Relaxed structures: R-3m Sb2Te3(0001) on P63/mmc WS2(0001)

4 cells of Sb2Te3(0001) on 7 of WS2(0001), with [11-20] along [5-4-10]; the film is strained by −2.1% and −2.1% in the plane and +2.2% along its normal. The learned potential PET-MAD placed the film on the substrate, for up to three pairs of terminations. DFT then relaxed up to 6 Å on each side of the interface, with the rest of the substrate held and the rest of the film rigid, and the same atoms of each slab alone.

The interface (56 S, 24 Sb, 36 Te and 28 W atoms), relaxed in r2SCAN+rVV10:
144
Lattice="-1.5837 8.2292 0 -6.3348 -5.4861 0 0 0 67.2" pbc="T T F"
S -6.334 -1.83 6.705
S -3.166 -1.83 6.705
S -4.75 0.913 6.705
S -1.583 0.913 6.705
S -6.334 3.656 6.705
S -3.166 3.656 6.705
S -1.583 6.4 6.705
W -6.335 -3.659 8.266
W -4.752 -0.916 8.266
W -1.584 -0.916 8.266
W -6.335 1.827 8.266
W -3.168 1.827 8.266
W -4.752 4.57 8.266
W -1.584 4.57 8.266
S -6.335 -1.829 9.829
S -3.167 -1.829 9.829
S -4.751 0.914 9.829
S -1.584 0.914 9.829
S -6.335 3.657 9.829
S -3.167 3.657 9.829
S -1.584 6.4 9.829
S -6.335 -3.657 12.881
S -4.751 -0.914 12.881
S -1.584 -0.914 12.881
S -6.335 1.829 12.881
S -3.167 1.829 12.881
S -4.751 4.572 12.881
S -1.584 4.572 12.881
W -6.335 -1.829 14.443
W -3.167 -1.829 14.443
W -4.751 0.914 14.443
W -1.584 0.914 14.443
W -6.335 3.657 14.443
W -3.167 3.657 14.443
W -1.584 6.401 14.443
S -6.335 -3.657 16.005
S -4.751 -0.914 16.005
S -1.584 -0.914 16.005
S -6.335 1.829 16.005
S -3.167 1.829 16.005
S -4.751 4.572 16.005
S -1.584 4.572 16.005
S -6.335 -1.829 19.091
S -3.167 -1.829 19.091
S -4.751 0.914 19.091
S -1.584 0.914 19.091
S -6.335 3.657 19.091
S -3.167 3.657 19.091
S -1.584 6.401 19.091
W -6.335 -3.657 20.653
W -4.751 -0.914 20.653
W -1.584 -0.914 20.653
W -6.335 1.829 20.653
W -3.167 1.829 20.653
W -4.751 4.572 20.653
W -1.584 4.572 20.653
S -6.335 -1.829 22.215
S -3.167 -1.829 22.215
S -4.751 0.914 22.215
S -1.584 0.914 22.215
S -6.335 3.657 22.215
S -3.167 3.657 22.215
S -1.584 6.401 22.215
S -6.332 -3.653 25.276
S -4.75 -0.911 25.276
S -1.576 -0.909 25.276
S -6.327 1.827 25.275
S -3.16 1.829 25.276
S -4.745 4.576 25.265
S -1.575 4.579 25.276
W -6.331 -1.827 26.842
W -3.164 -1.825 26.831
W -4.743 0.916 26.841
W -1.578 0.917 26.842
W -6.329 3.657 26.83
W -3.16 3.662 26.83
W -1.577 6.405 26.842
S -6.323 -3.661 28.404
S -4.746 -0.917 28.406
S -1.585 -0.913 28.404
S -6.322 1.834 28.403
S -3.159 1.84 28.403
S -4.746 4.575 28.377
S -1.583 4.579 28.405
Te -3.891 0.481 31.823
Te -0.72 3.219 31.82
Te -1.527 7.336 31.82
Te -4.681 4.592 31.86
Sb -6.262 0.04 33.545
Sb -5.475 -4.075 33.569
Sb -2.3 -1.328 33.572
Sb -3.089 2.778 33.57
Te -4.686 -1.801 35.576
Te -1.514 0.942 35.586
Te -5.472 2.312 35.577
Te -2.306 5.059 35.577
Sb -3.889 0.491 37.599
Sb -0.721 3.234 37.599
Sb -4.681 4.606 37.599
Sb -1.513 7.349 37.599
Te -5.473 -4.08 39.338
Te -2.305 -1.337 39.338
Te -6.264 0.034 39.338
Te -3.097 2.777 39.338
Te -4.681 -1.794 42.434
Te -1.513 0.949 42.434
Te -5.473 2.32 42.434
Te -2.305 5.063 42.434
Sb -3.889 0.491 44.173
Sb -0.721 3.234 44.173
Sb -4.681 4.606 44.173
Sb -1.513 7.349 44.173
Te -5.473 -4.08 46.19
Te -2.305 -1.337 46.19
Te -6.264 0.034 46.19
Te -3.097 2.777 46.19
Sb -4.681 -1.794 48.208
Sb -1.513 0.949 48.208
Sb -5.473 2.32 48.208
Sb -2.305 5.063 48.208
Te -3.889 0.491 49.947
Te -0.721 3.234 49.947
Te -4.681 4.606 49.947
Te -1.513 7.349 49.947
Te -5.473 -4.08 53.043
Te -2.305 -1.337 53.043
Te -6.264 0.034 53.043
Te -3.097 2.777 53.043
Sb -4.681 -1.794 54.782
Sb -1.513 0.949 54.782
Sb -5.473 2.32 54.782
Sb -2.305 5.063 54.782
Te -3.888 0.492 56.795
Te -0.721 3.235 56.795
Te -4.68 4.607 56.795
Te -1.512 7.35 56.795
Sb -5.469 -4.078 58.81
Sb -2.302 -1.335 58.81
Sb -6.261 0.037 58.81
Sb -3.094 2.78 58.81
Te -4.679 -1.796 60.541
Te -1.511 0.947 60.541
Te -5.471 2.319 60.541
Te -2.303 5.062 60.541

The strained slab of R-3m Sb2Te3(0001) alone (24 Sb and 36 Te atoms), relaxed in r2SCAN+rVV10:
60
Lattice="-1.5837 8.2292 0 -6.3348 -5.4861 0 0 0 43.2" pbc="T T F"
Te -3.895 0.484 7.249
Te -4.683 4.598 7.247
Te -0.727 3.227 7.251
Te -1.516 7.342 7.251
Sb -5.469 -4.087 8.981
Sb -2.304 -1.342 8.98
Sb -6.264 0.029 8.982
Sb -3.097 2.77 8.981
Te -4.686 -1.8 10.999
Te -1.517 0.944 10.996
Te -5.475 2.314 10.999
Te -2.311 5.057 10.997
Sb -3.892 0.485 13.01
Sb -0.724 3.228 13.01
Sb -4.684 4.599 13.01
Sb -1.516 7.342 13.01
Te -5.475 -4.087 14.749
Te -2.308 -1.344 14.749
Te -6.267 0.028 14.749
Te -3.1 2.771 14.749
Te -4.684 -1.801 17.845
Te -1.516 0.942 17.845
Te -5.475 2.314 17.845
Te -2.308 5.057 17.845
Sb -3.892 0.485 19.584
Sb -0.724 3.228 19.584
Sb -4.684 4.599 19.584
Sb -1.516 7.342 19.584
Te -5.475 -4.087 21.602
Te -2.308 -1.344 21.602
Te -6.267 0.028 21.602
Te -3.1 2.771 21.602
Sb -4.684 -1.801 23.62
Sb -1.516 0.942 23.62
Sb -5.475 2.314 23.62
Sb -2.308 5.057 23.62
Te -3.892 0.485 25.359
Te -0.724 3.228 25.359
Te -4.684 4.599 25.359
Te -1.516 7.342 25.359
Te -5.475 -4.087 28.455
Te -2.308 -1.344 28.455
Te -6.267 0.028 28.455
Te -3.1 2.771 28.455
Sb -4.684 -1.801 30.194
Sb -1.516 0.942 30.194
Sb -5.475 2.314 30.194
Sb -2.308 5.057 30.194
Te -3.891 0.485 32.207
Te -0.723 3.229 32.207
Te -4.683 4.6 32.207
Te -1.515 7.343 32.207
Sb -5.472 -4.084 34.221
Sb -2.305 -1.341 34.221
Sb -6.264 0.03 34.221
Sb -3.097 2.773 34.221
Te -4.682 -1.803 35.953
Te -1.514 0.941 35.953
Te -5.474 2.312 35.953
Te -2.306 5.055 35.953
